Relaxed structures: Cmcm NbB(010) on P41212 Ti5Si4(100)

8 cells of NbB(010) on 1 of Ti5Si4(100), with [100] along [010]; the film is strained by +1.4% and −4.0% in the plane and +0.7% along its normal. The learned potential PET-MAD placed the film on the substrate, for up to three pairs of terminations. DFT then relaxed up to 6 Å on each side of the interface, with the rest of the substrate held and the rest of the film rigid, and the same atoms of each slab alone.

The interface (48 B, 48 Nb, 32 Si and 40 Ti atoms), relaxed in r2SCAN+rVV10:
168
Lattice="6.6787 0 0 0 12.1437 0 0 0 38.4" pbc="T T F"
Si 1.2 0.915 6.579
Ti 0.158 7.503 6.573
Ti 5.506 0.009 6.767
Si 2.875 11.45 6.875
Si 0.714 5.097 7.033
Ti 3.153 6.334 7.013
Si 4.474 3.959 7.53
Si 6.525 9.888 7.473
Ti 2.234 9.028 7.705
Ti 3.341 1.641 7.82
Si 4.798 8.106 7.905
Ti 0.015 2.584 8.056
Si 1.28 6.835 8.669
Ti 4.354 10.577 8.768
Ti 2.366 4.501 8.908
Ti 5.618 5.69 9.036
Ti 0.996 11.732 8.971
Si 5.285 0.762 9.189
Si 1.983 2.081 9.834
Ti 3.325 7.621 9.871
Ti 0.035 8.732 9.946
Ti 4.497 3.036 10.065
Si 2.432 10.032 10.25
Si 0.334 3.801 10.289
Si 5.715 11.185 10.838
Si 3.63 5.302 10.917
Ti 1.143 6.076 11.129
Ti 3.363 0.383 11.2
Ti 6.644 1.46 11.235
Si 5.293 7.026 11.309
Si 2.01 8.341 11.926
Ti 2.307 3.425 12.211
Ti 5.683 4.59 12.201
Ti 4.372 9.497 12.245
Ti 0.996 10.662 12.255
Si 4.669 2.269 12.531
Si 1.374 0.938 13.179
Ti 0.027 7.554 13.224
Ti 3.322 6.461 13.261
Ti 5.535 0 13.371
Si 0.951 5.134 13.603
Si 3.037 11.377 13.558
Si 4.246 3.989 14.211
Si 6.39 9.869 14.232
Ti 2.211 9.088 14.381
Ti 6.646 2.662 14.485
Ti 3.399 1.537 14.597
Si 4.715 8.178 14.629
Si 1.3 6.86 15.286
Ti 4.396 10.63 15.54
Ti 1.081 11.776 15.495
Ti 2.271 4.548 15.621
Ti 5.55 5.735 15.609
Si 5.433 0.819 15.899
Si 1.918 2.166 16.466
Ti 3.355 7.624 16.599
Ti 6.614 8.705 16.628
Ti 4.36 2.992 16.769
Si 0.108 3.787 16.826
Si 2.367 9.971 16.77
Ti 3.305 0.264 17.537
Si 5.979 11.232 17.477
Si 3.481 5.365 17.666
Ti 0.895 6.09 17.768
Ti 0.28 1.409 18.116
Si 5.221 7.069 18.441
Si 1.845 8.31 18.491
Ti 4.304 9.793 18.591
Ti 1.746 3.862 18.772
Ti 5.306 4.205 18.875
Ti 1.316 10.684 18.856
Si 4.745 1.489 19.221
Nb 3.147 5.81 20.417
Nb 6.48 8.733 20.429
Nb 3.106 11.886 20.54
Nb 6.37 11.866 20.523
Nb 6.536 5.782 20.556
Nb 3.135 2.737 20.672
Nb 6.517 2.721 20.701
Nb 3.098 8.775 20.666
B 1.425 10.341 21.349
B 4.777 10.305 21.321
B 1.497 4.268 21.386
B 4.813 4.274 21.389
B 1.46 1.211 21.477
B 4.791 1.222 21.483
B 1.46 7.276 21.47
B 4.807 7.283 21.458
B 4.814 5.777 22.334
B 1.423 8.814 22.339
B 4.814 8.805 22.333
B 1.432 11.839 22.348
B 4.773 11.826 22.349
B 1.484 2.743 22.428
B 4.801 2.753 22.415
B 1.495 5.766 22.353
Nb 3.116 10.327 23.129
Nb 6.452 10.322 23.107
Nb 3.126 1.211 23.186
Nb 6.466 1.204 23.185
Nb 3.149 4.284 23.154
Nb 6.484 4.271 23.161
Nb 3.131 7.288 23.16
Nb 6.478 7.292 23.153
Nb 1.465 2.742 25.012
Nb 4.802 2.739 25.009
Nb 1.464 5.778 25.017
Nb 4.806 5.779 25.012
Nb 1.462 8.815 25
Nb 4.798 8.813 25.002
Nb 1.456 11.843 25.007
Nb 4.798 11.84 25.005
B 3.131 1.222 25.77
B 6.471 1.222 25.77
B 3.131 4.258 25.77
B 6.471 4.258 25.77
B 3.131 7.293 25.77
B 6.471 7.293 25.77
B 3.131 10.329 25.77
B 6.471 10.329 25.77
B 3.131 2.74 26.782
B 6.47 2.74 26.782
B 3.131 5.776 26.782
B 6.47 5.776 26.782
B 3.131 8.812 26.782
B 6.47 8.812 26.782
B 3.131 11.848 26.782
B 6.47 11.848 26.782
Nb 1.461 1.223 27.551
Nb 4.801 1.223 27.551
Nb 1.461 4.259 27.551
Nb 4.801 4.259 27.551
Nb 1.461 7.295 27.551
Nb 4.801 7.295 27.551
Nb 1.461 10.331 27.551
Nb 4.801 10.331 27.551
Nb 3.132 2.739 29.381
Nb 6.472 2.739 29.381
Nb 3.132 5.775 29.381
Nb 6.472 5.775 29.381
Nb 3.132 8.811 29.381
Nb 6.472 8.811 29.381
Nb 3.132 11.847 29.381
Nb 6.472 11.847 29.381
B 1.463 1.222 30.161
B 4.802 1.222 30.161
B 1.463 4.258 30.161
B 4.802 4.258 30.161
B 1.463 7.294 30.161
B 4.802 7.294 30.161
B 1.463 10.33 30.161
B 4.802 10.33 30.161
B 1.461 2.738 31.117
B 4.8 2.738 31.117
B 1.461 5.774 31.117
B 4.8 5.774 31.117
B 1.461 8.81 31.117
B 4.8 8.81 31.117
B 1.461 11.846 31.117
B 4.8 11.846 31.117
Nb 3.132 1.22 31.889
Nb 6.472 1.22 31.889
Nb 3.132 4.256 31.889
Nb 6.472 4.256 31.889
Nb 3.132 7.292 31.889
Nb 6.472 7.292 31.889
Nb 3.132 10.328 31.889
Nb 6.472 10.328 31.889

The strained slab of Cmcm NbB(010) alone (48 B and 48 Nb atoms), relaxed in r2SCAN+rVV10:
96
Lattice="6.6787 0 0 0 12.1437 0 0 0 25.6" pbc="T T F"
Nb 3.139 2.744 7.136
Nb 6.479 2.744 7.136
Nb 3.139 5.779 7.136
Nb 6.479 5.779 7.136
Nb 3.139 8.815 7.136
Nb 6.479 8.815 7.136
Nb 3.139 11.851 7.136
Nb 6.479 11.851 7.136
B 1.47 1.226 7.933
B 4.809 1.226 7.933
B 1.47 4.261 7.933
B 4.809 4.261 7.933
B 1.47 7.297 7.933
B 4.809 7.297 7.933
B 1.47 10.333 7.933
B 4.809 10.333 7.933
B 1.47 2.744 8.855
B 4.809 2.744 8.855
B 1.47 5.779 8.855
B 4.809 5.779 8.855
B 1.47 8.815 8.855
B 4.809 8.815 8.855
B 1.47 11.851 8.855
B 4.809 11.851 8.855
Nb 3.139 1.226 9.667
Nb 6.479 1.226 9.667
Nb 3.139 4.261 9.667
Nb 6.479 4.261 9.667
Nb 3.139 7.297 9.667
Nb 6.479 7.297 9.667
Nb 3.139 10.333 9.667
Nb 6.479 10.333 9.667
Nb 1.47 2.743 11.543
Nb 4.809 2.743 11.543
Nb 1.47 5.779 11.543
Nb 4.809 5.779 11.543
Nb 1.47 8.815 11.543
Nb 4.809 8.815 11.543
Nb 1.47 11.851 11.543
Nb 4.809 11.851 11.543
B 3.14 1.225 12.295
B 6.479 1.225 12.295
B 3.14 4.261 12.295
B 6.479 4.261 12.295
B 3.14 7.297 12.295
B 6.479 7.297 12.295
B 3.14 10.333 12.295
B 6.479 10.333 12.295
B 3.139 2.744 13.307
B 6.479 2.744 13.307
B 3.139 5.779 13.307
B 6.479 5.779 13.307
B 3.139 8.816 13.307
B 6.479 8.816 13.307
B 3.139 11.851 13.307
B 6.479 11.851 13.307
Nb 1.469 1.226 14.076
Nb 4.809 1.226 14.076
Nb 1.469 4.262 14.076
Nb 4.809 4.262 14.076
Nb 1.469 7.298 14.076
Nb 4.809 7.298 14.076
Nb 1.469 10.334 14.076
Nb 4.809 10.334 14.076
Nb 3.14 2.743 15.906
Nb 6.48 2.743 15.906
Nb 3.14 5.778 15.906
Nb 6.48 5.778 15.906
Nb 3.14 8.814 15.906
Nb 6.48 8.814 15.906
Nb 3.14 11.85 15.906
Nb 6.48 11.85 15.906
B 1.471 1.225 16.686
B 4.81 1.225 16.686
B 1.471 4.261 16.686
B 4.81 4.261 16.686
B 1.471 7.297 16.686
B 4.81 7.297 16.686
B 1.471 10.333 16.686
B 4.81 10.333 16.686
B 1.469 2.742 17.642
B 4.808 2.742 17.642
B 1.469 5.778 17.642
B 4.808 5.778 17.642
B 1.469 8.814 17.642
B 4.808 8.814 17.642
B 1.469 11.85 17.642
B 4.808 11.85 17.642
Nb 3.14 1.224 18.414
Nb 6.48 1.224 18.414
Nb 3.14 4.26 18.414
Nb 6.48 4.26 18.414
Nb 3.14 7.296 18.414
Nb 6.48 7.296 18.414
Nb 3.14 10.332 18.414
Nb 6.48 10.332 18.414

The interface (48 B, 48 Nb, 32 Si and 40 Ti atoms), relaxed in r2SCAN+rVV10:
168
Lattice="6.6787 0 0 0 12.1437 0 0 0 40.32" pbc="T T F"
Si 2.257 8.239 7.437
Ti 1.026 10.453 7.729
Ti 5.402 4.956 7.78
Si 4.878 2.488 8.04
Ti 4.406 9.477 8.05
Ti 2.478 3.52 8.151
Si 1.298 0.906 8.531
Ti 0.103 7.576 8.637
Ti 5.566 0.028 8.822
Ti 3.235 6.403 9.012
Si 3.031 11.422 8.982
Si 0.788 5.107 9.133
Si 6.41 9.899 9.726
Si 4.347 4.016 9.802
Ti 3.373 1.607 10.008
Ti 2.215 9.111 9.953
Ti 0.018 2.635 10.076
Si 4.786 8.125 10.166
Si 1.301 6.857 10.777
Ti 4.339 10.59 11.011
Ti 1.05 11.768 11.024
Ti 2.309 4.519 11.1
Ti 5.646 5.693 11.162
Si 5.34 0.772 11.339
Si 1.981 2.09 12.002
Ti 3.308 7.629 12.064
Ti 0.037 8.735 12.119
Ti 4.495 3.03 12.236
Si 0.307 3.797 12.423
Si 2.407 10.062 12.44
Si 5.728 11.206 13.025
Si 3.642 5.305 13.069
Ti 1.143 6.072 13.256
Ti 3.357 0.39 13.367
Ti 6.652 1.482 13.404
Si 5.304 7.01 13.448
Si 2.01 8.341 14.097
Ti 2.307 3.425 14.382
Ti 5.683 4.59 14.372
Ti 4.372 9.497 14.416
Ti 0.996 10.662 14.426
Si 4.669 2.269 14.702
Si 1.38 0.957 15.344
Ti 3.329 6.461 15.413
Ti 0.015 7.535 15.386
Ti 5.546 0.008 15.52
Si 0.963 5.09 15.74
Si 3.07 11.384 15.777
Si 4.199 3.974 16.386
Si 6.35 9.888 16.354
Ti 2.207 9.142 16.597
Ti 6.665 2.705 16.72
Ti 3.348 1.576 16.774
Si 4.686 8.184 16.796
Si 1.427 6.773 17.292
Ti 5.771 5.539 17.614
Ti 1.095 11.725 17.631
Si 5.408 0.837 17.934
Ti 2.176 4.446 17.88
Ti 4.449 10.655 17.864
Ti 0.11 8.546 18.429
Si 1.927 2.074 18.765
Ti 3.156 7.758 18.765
Ti 4.473 3.057 19.001
Si 2.428 10.107 19.383
Si 3.616 5.396 19.6
Si 5.265 6.982 19.606
Si 0.248 3.735 19.732
Ti 0.935 6.392 19.789
Ti 3.596 0.557 19.857
Ti 0.074 0.872 19.979
Si 0.094 10.316 20.081
Nb 2.037 8.423 21.534
Nb 2.025 2.299 21.585
Nb 5.373 5.273 21.58
Nb 5.395 8.397 21.594
Nb 5.351 2.316 21.676
Nb 2.074 5.22 21.688
Nb 1.988 11.395 21.709
Nb 5.307 11.398 21.774
B 0.392 6.825 22.42
B 0.33 0.778 22.491
B 3.66 0.774 22.463
B 3.707 6.839 22.506
B 0.352 9.876 22.532
B 3.678 9.869 22.537
B 0.362 3.789 22.57
B 3.697 3.777 22.563
B 0.367 5.321 23.427
B 3.722 5.323 23.446
B 0.376 8.342 23.382
B 3.686 8.348 23.419
B 0.352 2.284 23.459
B 3.673 2.271 23.457
B 0.334 11.396 23.474
B 3.655 11.392 23.495
Nb 2.008 0.775 24.24
Nb 2.036 6.84 24.203
Nb 5.372 6.841 24.202
Nb 2.013 9.856 24.249
Nb 5.358 9.852 24.248
Nb 5.343 0.773 24.253
Nb 2.031 3.803 24.265
Nb 5.36 3.81 24.256
Nb 0.346 2.284 26.102
Nb 3.687 2.283 26.102
Nb 0.353 5.323 26.092
Nb 3.693 5.322 26.096
Nb 0.35 8.351 26.093
Nb 3.692 8.351 26.095
Nb 0.347 11.391 26.096
Nb 3.684 11.389 26.095
B 2.019 0.765 26.857
B 5.359 0.765 26.857
B 2.019 3.801 26.857
B 5.359 3.801 26.857
B 2.019 6.837 26.857
B 5.359 6.837 26.857
B 2.019 9.873 26.857
B 5.359 9.873 26.857
B 2.019 2.283 27.869
B 5.358 2.283 27.869
B 2.019 5.319 27.869
B 5.358 5.319 27.869
B 2.019 8.355 27.869
B 5.358 8.355 27.869
B 2.019 11.391 27.869
B 5.358 11.391 27.869
Nb 0.349 0.766 28.638
Nb 3.688 0.766 28.638
Nb 0.349 3.802 28.638
Nb 3.688 3.802 28.638
Nb 0.349 6.838 28.638
Nb 3.688 6.838 28.638
Nb 0.349 9.874 28.638
Nb 3.688 9.874 28.638
Nb 2.02 2.282 30.468
Nb 5.359 2.282 30.468
Nb 2.02 5.318 30.468
Nb 5.359 5.318 30.468
Nb 2.02 8.354 30.468
Nb 5.359 8.354 30.468
Nb 2.02 11.39 30.468
Nb 5.359 11.39 30.468
B 0.35 0.765 31.248
B 3.69 0.765 31.248
B 0.35 3.801 31.248
B 3.69 3.801 31.248
B 0.35 6.837 31.248
B 3.69 6.837 31.248
B 0.35 9.873 31.248
B 3.69 9.873 31.248
B 0.349 2.281 32.204
B 3.688 2.281 32.204
B 0.349 5.317 32.204
B 3.688 5.317 32.204
B 0.349 8.353 32.204
B 3.688 8.353 32.204
B 0.349 11.389 32.204
B 3.688 11.389 32.204
Nb 2.02 0.763 32.976
Nb 5.359 0.763 32.976
Nb 2.02 3.8 32.976
Nb 5.359 3.8 32.976
Nb 2.02 6.835 32.976
Nb 5.359 6.835 32.976
Nb 2.02 9.871 32.976
Nb 5.359 9.871 32.976

The interface (48 B, 48 Nb, 32 Si and 40 Ti atoms), relaxed in r2SCAN+rVV10:
168
Lattice="6.6787 0 0 0 12.1437 0 0 0 40.32" pbc="T T F"
Si 2.268 8.298 7.083
Ti 0.978 10.467 7.403
Ti 4.398 9.546 7.715
Si 1.228 0.859 8.26
Ti 0.143 7.575 8.279
Ti 5.533 12.141 8.505
Si 3.006 11.464 8.634
Ti 3.13 6.457 8.663
Si 0.703 5.126 8.815
Si 4.498 3.959 9.307
Si 6.402 9.874 9.402
Ti 3.345 1.679 9.618
Ti 2.21 9.108 9.606
Ti 0.057 2.58 9.834
Si 4.769 8.101 9.781
Si 1.281 6.831 10.43
Ti 2.377 4.502 10.659
Ti 4.329 10.581 10.654
Ti 1.023 11.731 10.71
Ti 5.619 5.692 10.818
Si 5.304 0.773 10.979
Si 1.991 2.087 11.633
Ti 3.302 7.623 11.703
Ti 0.037 8.726 11.778
Ti 4.506 3.037 11.858
Si 0.339 3.805 12.076
Si 2.413 10.052 12.094
Si 3.627 5.296 12.709
Si 5.723 11.211 12.666
Ti 1.143 6.072 12.9
Ti 3.357 0.39 13.011
Ti 6.652 1.482 13.047
Si 5.304 7.01 13.092
Si 2.01 8.341 13.741
Ti 2.307 3.425 14.026
Ti 5.683 4.59 14.016
Ti 4.372 9.497 14.06
Ti 0.996 10.662 14.07
Si 4.669 2.269 14.346
Si 1.374 0.938 14.994
Ti 3.306 6.476 15.083
Ti 0.001 7.576 15.057
Ti 5.547 12.14 15.196
Si 0.926 5.169 15.38
Si 3.067 11.355 15.422
Si 4.268 4.001 15.98
Si 6.35 9.878 16.066
Ti 6.605 2.638 16.245
Ti 2.187 9.126 16.285
Ti 3.443 1.539 16.357
Si 4.66 8.183 16.486
Si 1.323 6.883 17.093
Ti 2.313 4.608 17.32
Ti 1.079 11.74 17.288
Ti 5.558 5.774 17.377
Ti 4.357 10.581 17.506
Si 5.409 0.727 17.748
Si 1.915 2.273 18.073
Ti 6.587 8.597 18.346
Ti 4.403 2.974 18.47
Si 0.176 3.855 18.495
Ti 3.312 7.699 18.52
Si 2.318 9.962 19.146
Ti 3.089 0.38 19.203
Si 3.614 5.353 19.269
Ti 1.076 6.279 19.59
Si 0.024 10.818 19.585
Ti 0.426 1.315 19.69
Si 5.283 7.007 20.186
Ti 1.892 3.842 20.324
Ti 5.412 4.18 20.462
Si 4.908 1.276 20.705
Nb 3.355 8.732 21.752
Nb 0.029 8.784 21.791
Nb 3.363 5.74 21.913
Nb 3.304 11.693 21.955
Nb 6.642 11.772 22.002
Nb 3.329 2.61 22.107
Nb 0.041 5.681 22.083
Nb 0.018 2.621 22.168
B 1.703 4.172 22.831
B 1.708 7.233 22.766
B 5.032 7.225 22.806
B 1.654 10.232 22.804
B 5.007 10.227 22.777
B 1.677 1.104 22.908
B 4.99 1.111 22.921
B 4.998 4.171 22.863
B 1.68 8.727 23.671
B 5.024 8.727 23.666
B 1.718 5.703 23.772
B 5.013 5.707 23.782
B 1.66 11.735 23.777
B 4.992 11.732 23.775
B 1.694 2.644 23.87
B 5.002 2.648 23.879
Nb 0.024 7.241 24.529
Nb 3.35 7.243 24.528
Nb 0.001 10.222 24.532
Nb 3.341 10.212 24.515
Nb 0.007 1.101 24.62
Nb 3.332 1.095 24.611
Nb 0.017 4.182 24.605
Nb 3.354 4.191 24.594
Nb 1.68 2.653 26.44
Nb 5.016 2.653 26.435
Nb 1.682 5.698 26.424
Nb 5.023 5.699 26.42
Nb 1.679 8.724 26.42
Nb 5.017 8.723 26.419
Nb 1.675 11.747 26.429
Nb 5.013 11.748 26.427
B 0.009 1.133 27.188
B 3.348 1.133 27.188
B 0.009 4.169 27.188
B 3.348 4.169 27.188
B 0.009 7.205 27.188
B 3.348 7.205 27.188
B 0.009 10.241 27.188
B 3.348 10.241 27.188
B 0.009 2.652 28.2
B 3.348 2.652 28.2
B 0.009 5.688 28.2
B 3.348 5.688 28.2
B 0.009 8.723 28.2
B 3.348 8.723 28.2
B 0.009 11.759 28.2
B 3.348 11.759 28.2
Nb 1.678 1.134 28.969
Nb 5.018 1.134 28.969
Nb 1.678 4.17 28.969
Nb 5.018 4.17 28.969
Nb 1.678 7.206 28.969
Nb 5.018 7.206 28.969
Nb 1.678 10.242 28.969
Nb 5.018 10.242 28.969
Nb 0.01 2.65 30.799
Nb 3.349 2.65 30.799
Nb 0.01 5.686 30.799
Nb 3.349 5.686 30.799
Nb 0.01 8.722 30.799
Nb 3.349 8.722 30.799
Nb 0.01 11.758 30.799
Nb 3.349 11.758 30.799
B 1.679 1.133 31.579
B 5.019 1.133 31.579
B 1.679 4.169 31.579
B 5.019 4.169 31.579
B 1.679 7.205 31.579
B 5.019 7.205 31.579
B 1.679 10.241 31.579
B 5.019 10.241 31.579
B 1.678 2.65 32.535
B 5.017 2.65 32.535
B 1.678 5.686 32.535
B 5.017 5.686 32.535
B 1.678 8.722 32.535
B 5.017 8.722 32.535
B 1.678 11.757 32.535
B 5.017 11.757 32.535
Nb 0.01 1.132 33.307
Nb 3.349 1.132 33.307
Nb 0.01 4.168 33.307
Nb 3.349 4.168 33.307
Nb 0.01 7.204 33.307
Nb 3.349 7.204 33.307
Nb 0.01 10.24 33.307
Nb 3.349 10.24 33.307
